Relaxed structures: amorphous SiO2/HfO2 with an oxide layer of 75% Ga and 25% Mg

Each slab has the added oxide between SiO2 below and HfO2 above. Learned potentials melted, quenched and relaxed it. DFT then relaxed only its middle, for up to 12 steps.

A slab (Ga6Hf24Mg2O107Si24), relaxed in r2SCAN:
163
Lattice="10.5 0 0 0 10.5 0 0 0 28" pbc="T T F"
O 4.816 9.271 5.195
O 5.303 1.534 5.322
O 2.946 6.941 5.419
O 7.318 10.379 5.407
O 1.127 8.597 5.51
O 5.71 4.229 5.623
Si 5.718 0.02 5.769
O 1.994 0.681 5.839
O 5.503 6.865 5.903
Si 4.252 7.87 5.911
O 0.053 6.23 5.986
O 7.854 5.862 6.121
Si 1.434 7.113 6.104
O 9.991 10.393 6.113
Si 5.011 2.874 6.204
O 3.381 3.003 6.17
O 0.699 2.908 6.279
Si 1.025 9.971 6.338
Si 8.499 0.38 6.419
O 8.59 2.023 6.396
Si 6.28 5.552 6.41
Si 2.096 2.129 6.595
Si 9.253 5.872 6.954
Si 9.8 2.844 7.126
O 5.594 0.103 7.392
O 3.852 8.416 7.378
O 9.397 4.352 7.492
O 5.571 2.79 7.748
O 1.685 7.072 7.724
O 1.512 9.627 7.868
O 8.112 10.235 7.862
O 6.005 5.307 8.011
O 2.183 1.842 8.199
O 9.069 6.907 8.217
Si 2.499 8.381 8.26
O 10.091 1.973 8.463
Si 6.66 10.375 8.574
Si 5.738 3.947 8.887
O 6.955 8.75 9.186
Si 0.966 1.788 9.306
Si 8.398 7.917 9.417
O 4.319 4.082 9.675
O 6.473 0.894 9.79
O 2.801 8.313 9.835
O 6.941 3.789 9.932
O 9.537 8.97 9.996
O 0.846 0.452 10.217
O 1.112 3.082 10.248
O 8.211 6.796 10.594
O 8.924 0.97 10.84
O 4.294 6.41 10.906
Si 10.022 10.25 10.911
Si 4.029 4.841 11.072
Si 7.354 0.884 11.178
O 10.431 5.3 11.156
Si 3.42 7.752 11.23
Si 6.859 3.793 11.542
Si 0.979 4.1 11.471
O 2.572 4.525 11.708
Si 9.028 5.973 11.722
O 4.373 8.908 11.877
O 6.882 2.238 12.011
O 5.291 4.214 12.016
O 7.088 10.025 11.953
O 7.994 4.734 12.154
O 2.362 7.38 12.371
O 10.317 9.863 12.461
O 0.382 3.348 12.769
O 9.371 6.9 12.977
Mg 1.062 8.511 13.21
Si 4.275 9.155 13.481
Mg 4.816 3.237 13.704
Ga 7.114 10.082 13.741
O 2.798 9.762 13.861
O 8.245 1.035 14.122
O 5.347 10.167 14.081
O 4.503 7.644 14.209
Si 0.344 2.944 14.323
O 0.744 1.332 14.428
O 3.924 4.854 14.445
Ga 9.791 0.011 14.537
O 0.943 6.676 14.576
Hf 2.823 6.441 14.837
O 8.208 9.035 14.809
Ga 2.533 0.804 14.891
O 3.707 2.166 14.922
Hf 9.44 7.123 14.994
O 0.358 9.066 14.991
O 6.16 3.266 15.112
O 1.423 3.815 15.106
O 7.585 6.468 15.144
O 9.501 3.166 15.203
Ga 5.907 6.99 15.305
Hf 7.704 2.271 15.693
Hf 4.183 3.858 16.328
O 9.299 0.362 16.498
O 6.603 0.595 16.487
O 2.868 8.029 16.483
O 5.846 8.54 16.451
O 2.161 0.098 16.615
O 9.866 5.647 16.597
O 5.254 5.782 16.552
O 2.54 5.439 16.674
Ga 1.056 8.926 16.761
O 9.518 8.209 16.884
Hf 7.746 9.301 16.917
Hf 0.809 4.19 16.984
Ga 4.273 9.052 17.312
O 2.674 2.999 17.398
O 5.284 2.947 17.719
O 7.959 2.424 17.783
O 0.435 2.495 18.041
Hf 9.5 1.177 18.303
Hf 2.282 1.28 18.264
Hf 6.161 1.389 18.277
Hf 9.47 6.66 18.29
O 7.572 7.731 18.262
O 0.967 7.774 18.264
O 4.263 0.149 18.423
Hf 6.05 6.332 18.371
Hf 2.693 6.62 18.354
O 4.377 7.783 18.642
O 0.723 0.025 18.786
O 0.802 5.259 18.778
O 7.783 5.303 18.796
O 7.797 10.415 18.76
O 4.245 5.236 18.859
O 2.522 1.149 20.421
O 6.018 1.145 20.422
O 9.522 1.145 20.427
O 2.524 6.399 20.428
O 6.02 6.395 20.431
O 9.519 6.395 20.431
O 2.517 3.872 20.623
O 6.018 3.871 20.622
O 9.523 3.868 20.622
O 2.518 9.123 20.626
O 6.02 9.118 20.621
O 9.519 9.119 20.618
Hf 0.769 4.984 20.915
Hf 4.268 4.985 20.916
Hf 7.771 4.985 20.913
Hf 0.768 10.235 20.908
Hf 4.271 10.233 20.909
Hf 7.769 10.234 20.908
Hf 2.519 2.396 22.008
Hf 6.018 2.398 22.006
Hf 9.52 2.398 22.009
Hf 2.519 7.649 22.013
Hf 6.02 7.647 22.013
Hf 9.52 7.651 22.01
O 0.777 1.103 22.381
O 4.271 1.103 22.38
O 7.762 1.106 22.378
O 0.767 3.543 22.441
O 4.265 3.543 22.437
O 7.771 3.545 22.433
O 0.776 6.356 22.385
O 4.27 6.352 22.39
O 7.771 6.355 22.386
O 0.765 8.796 22.435
O 4.271 8.793 22.434
O 7.77 8.796 22.434

A slab (Ga6Hf24Mg2O107Si24), relaxed in r2SCAN:
163
Lattice="10.5 0 0 0 10.5 0 0 0 28" pbc="T T F"
O 3.835 1.949 5.028
O 5.42 7.312 5.027
O 4.566 9.791 5.11
O 7.179 9.641 5.188
O 4.214 4.76 5.275
O 2.009 0.063 5.461
O 0.617 8.298 5.518
O 9.753 10.49 5.52
O 2.869 7.014 5.566
Si 5.799 8.831 5.593
Si 3.579 0.453 5.671
O 0.619 5.64 5.654
Si 4.319 6.324 5.77
O 7.817 1.751 5.877
Si 3.627 3.347 5.874
Si 8.202 0.136 6
Si 0.658 9.84 6.016
O 2.006 3.444 6.051
Si 1.352 7.005 6.114
O 9.778 3.491 6.162
Si 0.667 4.243 6.484
Si 8.435 2.931 6.862
O 3.978 0.544 7.249
O 5.976 8.555 7.186
O 4.425 3.103 7.269
O 7.401 4.099 7.385
O 4.625 6.351 7.373
O 0.725 9.852 7.625
O 8.092 10.269 7.595
O 1.272 7.04 7.748
Si 4.677 1.736 8.108
O 0.771 4.534 8.082
O 8.822 2.155 8.229
Si 5.634 7.336 8.199
O 6.238 1.427 8.432
Si 7.788 0.97 8.643
O 6.863 6.361 8.648
Si 7.457 4.867 8.847
Si 1.401 5.867 8.846
Si 1.201 9.96 9.159
O 1.422 1.028 9.448
O 8.927 5.127 9.372
O 2.917 6.187 9.375
O 2.485 8.969 9.389
O 3.935 2.031 9.493
O 4.873 7.89 9.521
Si 3.309 7.676 9.929
O 6.766 3.904 10.022
O 7.946 0.516 10.153
O 0.628 5.972 10.23
O 0.079 9.469 10.257
Ga 0.88 2.165 10.72
Si 9.87 5.058 10.705
O 10.208 3.474 10.888
Si 3.773 2.093 11.069
O 3.125 7.615 11.54
O 3.957 0.544 11.579
O 2.403 2.696 11.645
Si 6.486 3.489 11.554
O 4.931 3.058 11.685
Si 10.434 9.769 11.836
Ga 7.571 0.226 11.855
O 9.345 5.726 12.026
O 0.394 0.873 12.109
O 7.194 2.143 12.358
O 8.932 9.666 12.4
O 6.864 4.685 12.577
O 1.022 8.882 12.667
Si 2.462 8.183 12.884
O 6.095 10.318 12.935
Si 4.455 10.462 12.992
Mg 8.834 4.748 13.485
O 3.566 9.234 13.489
Ga 0.398 1.718 13.752
Ga 6.136 1.797 13.962
O 9.899 3.208 13.964
O 2.326 7.037 14.027
O 4.354 1.157 14.117
Ga 6.069 5.025 14.197
O 4.798 6.246 14.418
O 5.249 3.41 14.453
O 9.732 0.591 14.748
Hf 3.35 2.92 14.943
O 1.783 1.735 14.96
Si 3.337 6.309 15.061
O 7.606 4.888 15.211
Mg 8.84 2.409 15.286
O 7.159 1.462 15.394
O 2.706 4.824 15.46
O 0.536 8.767 15.737
Si 10.019 9.989 15.866
O 3.366 7.107 16.501
O 8.641 9.683 16.749
O 3.569 2.578 16.828
O 0.25 0.313 17.102
O 8.578 3.065 17.074
O 6.003 6.631 17.192
O 8.506 6.747 17.15
Hf 1.889 8.323 17.227
O 2.923 10.138 17.171
O 0.892 3.238 17.287
O 6.045 3.244 17.3
Hf 7.333 4.942 17.279
O 0.873 6.474 17.286
O 5.998 10.099 17.317
Hf 7.025 1.458 17.423
Hf 1.954 1.423 17.492
Ga 1.751 4.872 17.474
Hf 7.2 8.319 17.576
O 3.37 4.897 18.368
Hf 4.561 6.616 18.614
Hf 9.848 3.149 18.684
Hf 4.564 3.163 18.673
Hf 9.835 6.623 18.666
Hf 4.418 10.101 18.667
O 8.521 1.273 18.802
O 8.651 4.876 18.826
O 3.355 8.267 18.801
Hf 9.693 10.156 18.774
O 0.619 8.504 18.929
O 3.314 1.421 18.999
O 5.802 1.423 19.115
O 8.548 8.45 19.053
O 0.617 1.409 19.191
O 0.611 4.873 19.196
O 5.82 4.927 19.156
O 5.854 8.339 19.15
O 9.957 3.142 20.805
O 4.702 3.158 20.804
O 4.705 6.648 20.804
O 9.961 6.645 20.806
O 4.704 10.146 20.797
O 9.954 10.151 20.8
O 1.981 3.152 21.003
O 7.23 3.152 20.999
O 1.984 6.649 21
O 7.236 6.646 20.993
O 7.228 10.147 21.003
O 1.981 10.151 20.992
Hf 0.866 1.4 21.286
Hf 6.118 1.4 21.285
Hf 0.868 4.9 21.291
Hf 6.115 4.9 21.289
Hf 0.868 8.4 21.283
Hf 6.117 8.395 21.285
Hf 8.702 3.147 22.387
Hf 3.452 3.151 22.39
Hf 8.701 6.646 22.387
Hf 3.453 6.65 22.389
Hf 3.452 10.149 22.38
Hf 8.704 10.147 22.385
O 2.305 1.398 22.811
O 4.744 1.401 22.752
O 7.555 1.401 22.813
O 9.995 1.395 22.759
O 2.304 4.903 22.82
O 4.746 4.903 22.764
O 7.554 4.9 22.815
O 9.995 4.895 22.761
O 2.305 8.404 22.81
O 4.745 8.4 22.756
O 7.555 8.393 22.813
O 9.995 8.402 22.753

A slab (Ga6Hf24Mg2O107Si24), relaxed in r2SCAN:
163
Lattice="10.5 0 0 0 10.5 0 0 0 28" pbc="T T F"
O 3.696 0.195 5.04
O 1.957 2.213 5.078
O 0.95 10.071 5.127
O 6.264 9.827 5.24
O 7.103 7.134 5.414
O 8.821 9.131 5.423
Si 2.177 0.62 5.5
O 6.562 4.452 5.508
O 9.173 5.46 5.504
O 1.336 4.87 5.594
O 0.394 7.495 5.755
Si 5.102 0.3 5.897
Si 2.313 3.588 5.944
O 3.919 3.954 5.853
Si 7.304 8.705 5.868
Si 10.387 9.056 5.911
O 5.554 1.892 6.016
Si 7.601 5.665 5.951
Si 0.138 5.901 6.105
Si 5.445 3.518 6.311
O 2.238 0.575 7.109
O 2.26 8.47 7.377
O 4.855 10.169 7.381
O 2.057 3.175 7.492
O 6.982 8.707 7.482
O 10.259 9.547 7.454
O 7.612 5.646 7.573
O 0.058 5.784 7.719
O 5.776 3.847 7.901
Si 1.889 1.726 8.176
Si 5.565 8.991 8.247
O 4.657 7.613 8.286
Si 3.007 7.81 8.533
O 0.335 1.472 8.573
Si 6.919 4.729 8.705
Si 10.296 10.442 8.782
Si 0.761 5.939 9.149
O 2.289 6.397 9.051
O 8.132 3.871 9.342
O 2.952 1.68 9.407
O 8.921 0.281 9.63
O 6.212 5.779 9.737
O 5.948 8.795 9.869
O 0.735 9.684 9.886
O 3.063 8.579 10.049
O 0.92 4.582 10.105
O 10.2 6.809 10.079
Si 6.149 7.259 10.48
Si 8.201 3.789 10.939
Si 1.965 9.363 10.886
Si 3.121 1.623 10.991
O 7.685 7.43 10.975
Si 9.098 0.82 11.134
Si 9.072 6.696 11.229
O 6.708 3.42 11.334
O 9.127 2.52 11.394
O 2.675 0.192 11.541
Si 1.673 4.424 11.511
O 4.547 2.041 11.593
O 2.084 2.79 11.596
O 8.77 5.129 11.609
O 2.866 5.465 11.799
O 5.158 6.881 11.79
O 0.053 0.71 11.854
O 8.002 0.135 12.084
O 1.496 8.506 12.234
Si 5.604 2.973 12.39
Si 4.255 5.802 12.587
O 9.582 7.46 12.563
O 0.697 4.348 12.814
Hf 0.339 2.352 12.933
O 4.908 4.351 12.887
Si 0.341 8.143 13.279
O 6.337 2.256 13.603
Ga 8.626 10.449 13.738
O 10.266 9.509 14.047
O 3.802 6.249 14.138
O 1.736 1.709 14.236
O 9.592 1.507 14.338
O 0.671 7.02 14.451
Ga 6.073 1.222 15.034
Mg 2.038 5.69 15.033
O 7.306 10.325 14.986
O 4.255 0.977 15.164
O 5.074 8.666 15.282
Hf 0.602 0.423 15.44
Ga 3.018 2.433 15.405
O 8.976 4.779 15.419
Ga 9.523 6.54 15.384
O 8.284 7.808 15.425
O 2.088 9.515 15.645
Ga 4.541 6.996 15.687
O 1.702 3.911 15.839
O 4.306 3.528 16.116
Ga 4.009 9.905 16.148
O 6.815 2.216 16.433
Hf 6.984 8.874 16.425
Hf 8.478 3.367 16.634
O 2.956 6.722 16.724
O 10.273 9.739 16.822
O 2.2 1.486 16.922
O 9.997 1.823 16.948
O 6.045 6.912 16.864
O 0.016 6.885 16.99
O 5.647 10.305 17.19
Hf 1.342 8.556 17.351
Hf 5.369 3.12 17.632
Hf 1.023 3.197 17.585
O 7.06 4.322 17.803
O 3.244 9.392 17.849
O 9.734 4.167 18.004
O 8.035 9.68 18.141
Hf 9.62 0.361 18.546
O 4.673 4.738 18.629
Hf 6.403 6.055 18.647
O 1.569 4.769 18.676
Hf 3.137 6.05 18.691
Hf 10.18 5.961 18.717
Mg 6.586 0.421 18.811
Hf 2.744 0.587 18.758
O 1.028 9.94 18.89
O 4.632 1.763 18.992
O 8.212 1.714 19.129
O 8.286 6.759 19.064
O 1.353 7.255 19.134
O 1.267 1.994 19.217
O 4.752 7.206 19.229
O 2.981 0.675 20.813
O 6.485 0.676 20.813
O 9.984 0.675 20.814
O 2.988 5.926 20.813
O 6.49 5.926 20.81
O 9.985 5.925 20.812
O 2.989 3.203 21.013
O 6.491 3.204 21.01
O 9.988 3.203 21.012
O 2.988 8.454 21.008
O 6.487 8.453 21.005
O 9.988 8.453 21.008
Hf 1.237 2.091 21.299
Hf 4.74 2.093 21.298
Hf 8.238 2.091 21.299
Hf 1.238 7.342 21.295
Hf 4.737 7.342 21.293
Hf 8.238 7.341 21.292
Hf 2.989 4.677 22.4
Hf 6.491 4.681 22.398
Hf 9.988 4.677 22.4
Hf 2.987 9.929 22.398
Hf 6.486 9.926 22.397
Hf 9.986 9.928 22.398
O 1.235 0.723 22.772
O 4.735 0.724 22.77
O 8.236 0.724 22.774
O 1.238 3.531 22.827
O 4.742 3.533 22.824
O 8.239 3.534 22.824
O 1.239 5.973 22.768
O 4.74 5.974 22.767
O 8.238 5.977 22.771
O 1.237 8.782 22.82
O 4.738 8.782 22.821
O 8.235 8.783 22.817

A slab (Ga6Hf24Mg2O107Si24), relaxed in r2SCAN:
163
Lattice="10.5 0 0 0 10.5 0 0 0 29" pbc="T T F"
O 6.327 1.685 5.532
O 8.274 3.358 5.451
O 5.627 4.313 5.766
O 10.084 5.055 5.86
O 4.597 10.316 5.892
O 1.891 0.118 5.991
Si 6.782 3.162 6.023
O 0.167 2.249 6.165
Si 9.652 3.538 6.307
O 1.067 7.062 6.313
O 9.02 7.674 6.332
O 9.786 10.264 6.292
O 7.184 9.766 6.394
Si 5.993 0.391 6.46
O 3.271 8.268 6.532
O 3.303 5.57 6.607
Si 3.222 9.884 6.612
Si 0.534 0.724 6.695
Si 10.114 6.482 6.67
Si 8.67 9.215 6.823
Si 4.653 4.762 7.032
Si 2.508 6.942 7.024
O 6.888 3.154 7.651
O 4.352 3.371 7.869
O 9.363 3.619 7.89
O 5.704 0.952 7.984
O 5.41 5.811 7.998
O 3.261 10.345 8.165
O 0.81 0.624 8.324
O 9.987 6.098 8.262
O 8.748 9.251 8.444
Si 5.638 2.513 8.457
O 2.224 7.022 8.617
Si 9.175 4.836 8.929
O 6.569 7.898 8.942
Si 2.168 0.381 9.214
O 7.698 5.417 9.193
Si 6.348 6.304 9.198
O 2.76 1.901 9.603
Si 7.669 8.875 9.611
O 2.85 4.684 9.754
Si 3.255 6.263 9.89
O 5.879 2.681 9.993
O 4.932 6.351 10.201
O 6.782 10.093 10.202
O 9.694 4.328 10.346
Si 2.742 3.239 10.521
O 1.904 10.239 10.639
O 8.329 8.127 10.942
O 1.345 3.216 11.316
O 2.687 6.847 11.297
O 8.284 1.22 11.46
Si 5.494 2.767 11.549
Si 6.977 0.328 11.63
O 3.934 3.165 11.631
Si 0.036 4.081 11.694
O 5.724 1.24 12.122
O 6.487 3.848 12.151
Si 1.802 10.374 12.248
O 0.323 5.499 12.371
Si 7.907 8.2 12.524
O 0.164 10.44 12.551
Ga 9.51 1.449 12.706
O 2.494 9.028 12.71
O 9.797 3.186 12.828
Si 2.851 7.471 12.767
O 7.215 9.654 12.764
O 6.831 7.061 12.922
O 2.407 1.014 13.225
O 4.325 7.399 13.429
O 9.252 8.088 13.522
Ga 7.042 4.447 13.71
O 1.827 6.965 13.927
Si 5.691 6.898 14.12
Hf 10.34 6.086 14.179
Ga 10.052 9.627 14.196
O 8.494 5.43 14.255
O 8.99 0.679 14.392
O 5.548 5.311 14.497
O 7.276 3.222 15.024
Hf 2.33 0.804 15.213
O 1.026 9.733 15.197
O 2.676 3.28 15.341
O 6.225 7.661 15.439
Ga 7.857 1.606 15.467
O 0.171 4.442 15.486
O 3.541 9.544 15.463
Mg 4.171 4.56 15.889
O 0.254 7.177 15.874
Hf 2.303 7.829 15.877
Mg 8.636 4.463 16.049
O 0.685 1.806 16.075
Si 1.252 3.379 16.059
O 3.337 6.295 16.235
O 6.551 0.794 16.42
Ga 4.976 10.294 16.396
O 3.736 1.215 16.689
O 8.594 2.699 17.075
O 8.428 6.147 17.096
Hf 6.829 7.434 17.349
O 5.352 8.971 17.615
O 1.326 3.456 17.706
O 5.031 3.503 17.679
O 1.508 8.276 17.737
Hf 10.084 7.227 17.779
O 8.499 8.642 17.753
Hf 6.776 2.267 18.229
Hf 10.171 1.998 18.259
Ga 3.785 1.867 18.456
O 5.955 6.161 18.518
O 0.149 0.177 18.769
O 5.446 0.973 18.928
O 0.236 5.787 18.866
O 8.305 1.099 18.975
O 3.056 0.237 19.085
Hf 4.967 4.714 19.406
O 3.215 5.59 19.374
Hf 1.639 9.373 19.395
Hf 1.582 4.536 19.468
Hf 4.907 9.585 19.483
Hf 8.661 9.703 19.465
O 3.326 3.052 19.801
O 6.632 3.334 19.835
O 10.24 8.386 19.834
O 0.013 2.995 19.875
O 6.828 8.781 19.852
O 3.361 8.382 19.954
O 1.559 4.375 21.556
O 5.06 4.379 21.558
O 8.551 4.38 21.558
O 1.559 9.624 21.552
O 5.06 9.628 21.553
O 8.55 9.628 21.553
O 1.562 1.849 21.747
O 1.561 7.098 21.749
O 5.064 1.851 21.753
O 8.561 1.852 21.751
O 5.061 7.1 21.753
O 8.56 7.101 21.751
Hf 3.312 2.964 22.038
Hf 6.811 2.969 22.042
Hf 10.312 2.964 22.039
Hf 3.313 8.213 22.036
Hf 6.811 8.218 22.039
Hf 10.312 8.213 22.035
Hf 1.562 0.377 23.134
Hf 5.062 0.378 23.138
Hf 8.56 0.379 23.137
Hf 1.562 5.628 23.139
Hf 5.062 5.629 23.143
Hf 8.56 5.63 23.142
O 3.311 4.333 23.512
O 6.809 4.335 23.52
O 10.31 4.334 23.51
O 3.311 9.583 23.507
O 6.81 9.584 23.515
O 10.309 9.583 23.504
O 3.311 1.524 23.564
O 6.813 1.526 23.565
O 10.313 1.524 23.564
O 3.311 6.776 23.566
O 6.813 6.777 23.567
O 10.312 6.776 23.564

A slab (Ga6Hf24Mg2O107Si24), relaxed in r2SCAN:
163
Lattice="10.5 0 0 0 10.5 0 0 0 29" pbc="T T F"
O 10.432 10.447 5.301
O 2.629 0.649 5.402
O 0.204 5.222 5.399
O 7.85 9.579 5.424
O 2.8 4.302 5.519
O 0.784 2.546 5.579
O 5.471 4.987 5.631
O 8.093 5.905 5.59
O 6.049 7.687 5.783
O 9.876 7.841 5.753
O 5.212 10.276 5.798
Si 1.084 0.961 5.883
Si 1.238 4.073 5.98
Si 9.383 9.387 5.994
O 4.524 2.376 6.114
Si 6.55 6.152 6.097
Si 9.622 6.257 6.099
Si 4.257 4.004 6.214
Si 6.425 9.243 6.182
Si 4.026 0.804 6.27
O 1.032 0.646 7.47
O 1.184 4.244 7.592
O 9.28 9.691 7.599
O 6.723 6.075 7.691
O 9.85 6.064 7.718
O 3.598 0.367 7.804
O 4.113 4.438 7.771
O 6.734 9.429 7.784
Si 8.024 10.09 8.548
Si 2.177 0.593 8.592
O 7.815 1.216 8.638
Si 0.467 5.274 8.612
O 4.488 7.481 8.759
O 5.628 2.714 8.918
Si 5.853 6.573 9.034
Si 4.662 3.971 9.194
O 1.475 6.363 9.224
O 2.424 9.557 9.3
Si 6.849 2.009 9.72
O 2.011 1.618 9.799
O 10.242 4.516 9.845
O 5.419 5.221 9.819
Si 3.671 8.557 9.755
O 8.386 9.502 9.998
O 3.446 3.697 10.203
O 6.823 7.198 10.169
O 4.981 9.325 10.302
O 7.746 3.125 10.5
O 0.184 8.223 10.649
Si 1.358 7.12 10.666
O 6.036 1.085 10.754
O 2.856 7.686 10.911
Si 2.544 2.628 10.962
Si 9.307 8.902 11.188
Si 0.233 4.515 11.382
Si 5.536 10.243 11.507
O 1.265 3.324 11.635
O 0.911 5.947 11.736
Si 7.088 6.896 11.76
Si 7.874 3.784 11.986
O 7.294 5.288 12.016
O 8.507 7.724 11.99
O 9.752 10.174 12.102
O 3.364 2.018 12.19
O 9.506 4.082 12.39
O 6.804 9.945 12.447
O 4.212 10.17 12.455
O 5.952 7.412 12.773
O 7.295 2.708 13.017
O 1.659 0.277 13.125
Si 3.211 0.717 13.145
Si 0.083 0.088 13.444
O 9.97 1.522 14.005
Ga 6.814 9.145 14.046
Mg 4.782 6.937 14.247
Ga 8.099 1.658 14.292
O 10.418 9.313 14.428
O 3.783 0.862 14.634
O 1.897 3.682 14.682
Hf 10.489 3.954 14.678
O 10.231 5.88 14.748
O 7.818 7.773 14.794
O 7.572 0.11 15.12
O 8.28 3.322 15.305
O 3.211 6.899 15.344
Hf 9.743 7.719 15.324
O 5.415 8.789 15.301
O 6.117 5.886 15.439
O 4.854 3.515 15.499
Ga 6.512 4.13 15.816
Hf 4.435 0.167 16.323
Hf 3.1 3.611 16.253
Hf 6.603 7.471 16.558
O 0.1 3.72 16.656
O 0.5 7.934 16.898
O 6.024 1.172 17.034
O 2.999 1.725 16.969
Hf 2.422 7.272 17.008
O 8.416 8.289 17.076
Ga 8.923 3.036 17.153
O 3.246 9.242 17.215
O 9.142 1.268 17.341
O 2.222 5.2 17.28
O 7.152 3.655 17.547
Hf 7.76 10.358 17.524
O 5.929 9.059 17.822
O 9.444 5.898 17.914
O 6.398 6.107 18.15
O 4.423 3.783 18.417
Hf 0.593 4.841 18.511
O 3.861 7.084 18.589
Hf 9.806 7.884 18.746
Ga 2.599 1.558 18.779
Hf 5.809 2.273 18.887
Ga 4.791 5.503 18.947
O 9.236 9.78 18.887
O 4.255 0.633 18.978
O 9.434 3.551 18.962
Hf 4.316 9.054 18.97
Mg 10.113 1.041 19.102
Hf 7.941 4.995 19.137
O 1.739 3.204 19.201
O 1.145 6.875 19.158
O 1.471 0.212 19.278
O 7.067 0.628 19.319
O 8.253 7.021 19.812
O 6.801 3.554 20.049
O 5.352 5.756 20.735
O 5.433 8.839 20.673
O 0.281 5.157 20.809
O 0.194 1.676 20.939
O 0.225 8.668 20.901
O 5.554 1.855 21.022
O 2.819 5.359 21.024
O 2.742 8.821 20.965
O 2.759 1.703 21.11
Hf 1.63 0.017 21.334
Hf 6.745 0.016 21.258
Hf 1.919 3.567 21.252
O 8.014 5.06 21.314
Hf 1.712 7.021 21.27
Hf 6.955 6.886 21.441
O 7.99 8.911 21.485
O 8.065 1.427 21.91
Hf 6.866 3.365 22.4
Hf 4.229 8.794 22.379
Hf 9.593 5.245 22.498
Hf 4.348 5.495 22.533
Hf 9.651 8.587 22.535
Hf 4.281 1.608 22.631
Hf 9.826 1.908 22.631
O 3.505 3.572 22.702
O 0.589 3.571 22.777
O 0.399 6.997 22.84
O 5.577 7.324 22.815
O 5.524 10.331 22.827
O 3.086 7.112 22.868
O 2.974 10.454 22.941
O 8.459 6.937 22.958
O 10.497 10.482 22.983
O 8.676 3.517 23.339
O 6.037 4.85 23.319
O 5.806 2.298 23.639

A slab (Ga6Hf24Mg2O107Si24), relaxed in r2SCAN:
163
Lattice="10.5 0 0 0 10.5 0 0 0 29" pbc="T T F"
O 8.019 7.15 5.462
O 6.321 9.27 5.567
O 5.318 6.712 5.713
O 8.17 0.663 5.917
O 4.869 4.063 5.854
Si 6.573 7.713 6.04
O 5.598 1.404 6.089
O 0.346 6.641 6.109
O 3.066 2.214 6.267
Si 6.651 0.181 6.354
O 2.818 5.676 6.36
O 0.367 1.914 6.505
Si 4.449 5.534 6.454
Si 9.285 6.987 6.5
Si 4.62 2.615 6.587
O 8.524 3.012 6.686
Si 9.27 1.555 6.782
O 1.88 10.378 6.832
Si 1.857 1.486 7.064
Si 1.638 6.504 7.111
O 9.398 8.479 7.153
O 8.886 5.684 7.383
O 2.342 7.92 7.431
O 6.735 7.722 7.659
Si 8.494 4.187 7.799
O 4.791 5.529 8.049
O 6.513 10.289 7.952
O 9.37 0.597 8.105
Si 1.972 9.331 8.065
O 4.869 2.918 8.188
Si 9.541 9.507 8.409
O 7.057 4.287 8.499
O 1.124 5.967 8.577
O 2.27 1.735 8.652
O 9.59 3.572 8.827
Si 5.484 4.293 8.844
Si 6.81 8.898 8.769
O 0.569 9.319 8.902
O 3.149 9.835 9.057
O 8.335 9.065 9.426
Si 3.02 0.799 9.727
O 5.858 8.692 10.01
Si 0.766 6.097 10.193
Si 9.863 3.373 10.373
O 5.244 4.451 10.428
O 4.445 1.057 10.462
O 10.249 7.243 10.521
O 0.236 2.022 10.598
O 0.171 4.686 10.745
O 8.442 3.257 11.129
O 2.178 6.158 11.066
O 2.316 0.638 11.336
Si 5.748 8.371 11.591
Mg 9.348 8.503 11.609
O 5.473 6.804 11.703
Si 0.573 0.987 11.801
O 10.329 10.131 11.812
Si 4.036 0.394 11.921
Si 5.39 5.197 11.879
O 4.499 9.348 12.063
O 7.125 8.675 12.396
Si 2.421 5.537 12.546
O 6.761 4.658 12.595
Si 7.989 3.549 12.661
O 3.989 5.06 12.702
O 1.609 4.151 12.8
O 4.447 1.245 13.162
O 0.496 1.861 13.162
O 7.506 2.194 13.35
O 9.4 4.019 13.401
O 9.412 7.825 13.52
Si 0.418 3.426 13.641
O 1.905 6.556 13.725
Ga 7.745 8.342 14.151
Ga 0.452 7.498 14.413
O 5.25 3.087 14.724
O 2.345 0.567 14.809
Hf 6.576 1.285 14.834
Ga 3.725 1.797 14.819
O 7.721 10.031 14.945
O 0.883 3.586 15.174
O 0.588 9.112 15.383
O 7.17 7.22 15.482
O 4.852 0.69 15.844
Ga 1.704 5.062 15.771
O 0.376 6.375 15.887
Si 1.463 10.37 15.915
O 3.489 5.549 16.045
Ga 4.668 4.088 16.083
Mg 9.264 9.92 16.18
O 7.38 1.929 16.45
O 0.265 0.807 16.533
O 3.397 2.737 16.518
Hf 7.25 6.828 17.349
O 2.313 10.058 17.343
O 9.083 8.073 17.391
O 5.651 4.886 17.505
Hf 3.837 1.007 17.672
O 1.608 4.979 17.721
O 5.283 7.468 17.737
O 8.809 5.474 17.777
O 2.003 7.521 17.799
Hf 0.095 6.632 17.906
O 5.552 10.238 17.931
O 8.808 0.177 17.993
Hf 3.637 6.387 18.001
Hf 7.014 1.153 18.222
Ga 0.347 1.232 18.317
O 2.142 1.978 18.677
O 5.116 2.193 18.669
O 10.301 2.874 18.913
O 7.273 7.944 19.171
O 7.434 2.823 19.27
Hf 1.699 3.794 19.286
Hf 5.637 3.968 19.329
Hf 8.865 4.221 19.342
Hf 5.421 8.885 19.346
Hf 2.034 9.001 19.28
Hf 8.925 9.142 19.287
O 3.671 4.885 19.54
O 0.152 7.99 19.453
O 3.662 7.76 19.65
O 3.64 10.349 19.691
O 0.326 10.48 19.699
O 0.159 5.265 19.789
O 7.12 5.277 19.848
O 7.172 10.385 19.899
O 1.928 4.02 21.443
O 5.423 4.021 21.446
O 8.932 4.024 21.445
O 1.923 9.271 21.438
O 5.433 9.272 21.439
O 8.927 9.273 21.438
O 1.931 1.299 21.626
O 5.426 1.3 21.632
O 8.929 1.299 21.632
O 1.929 6.545 21.636
O 5.428 6.547 21.634
O 8.926 6.548 21.634
Hf 0.179 0.18 21.919
Hf 3.678 0.181 21.917
Hf 7.177 0.182 21.92
Hf 0.177 5.429 21.928
Hf 3.678 5.428 21.928
Hf 7.176 5.431 21.925
Hf 1.93 2.764 23.024
Hf 5.427 2.764 23.027
Hf 8.931 2.764 23.025
Hf 1.928 8.015 23.023
Hf 5.429 8.016 23.023
Hf 8.928 8.019 23.023
O 0.181 1.615 23.445
O 7.177 1.618 23.448
O 0.182 4.057 23.403
O 3.673 4.055 23.402
O 7.178 4.058 23.396
O 0.177 9.309 23.393
O 3.675 9.305 23.385
O 7.18 9.311 23.395
O 3.677 1.611 23.452
O 0.176 6.867 23.451
O 3.68 6.865 23.454
O 7.176 6.868 23.452
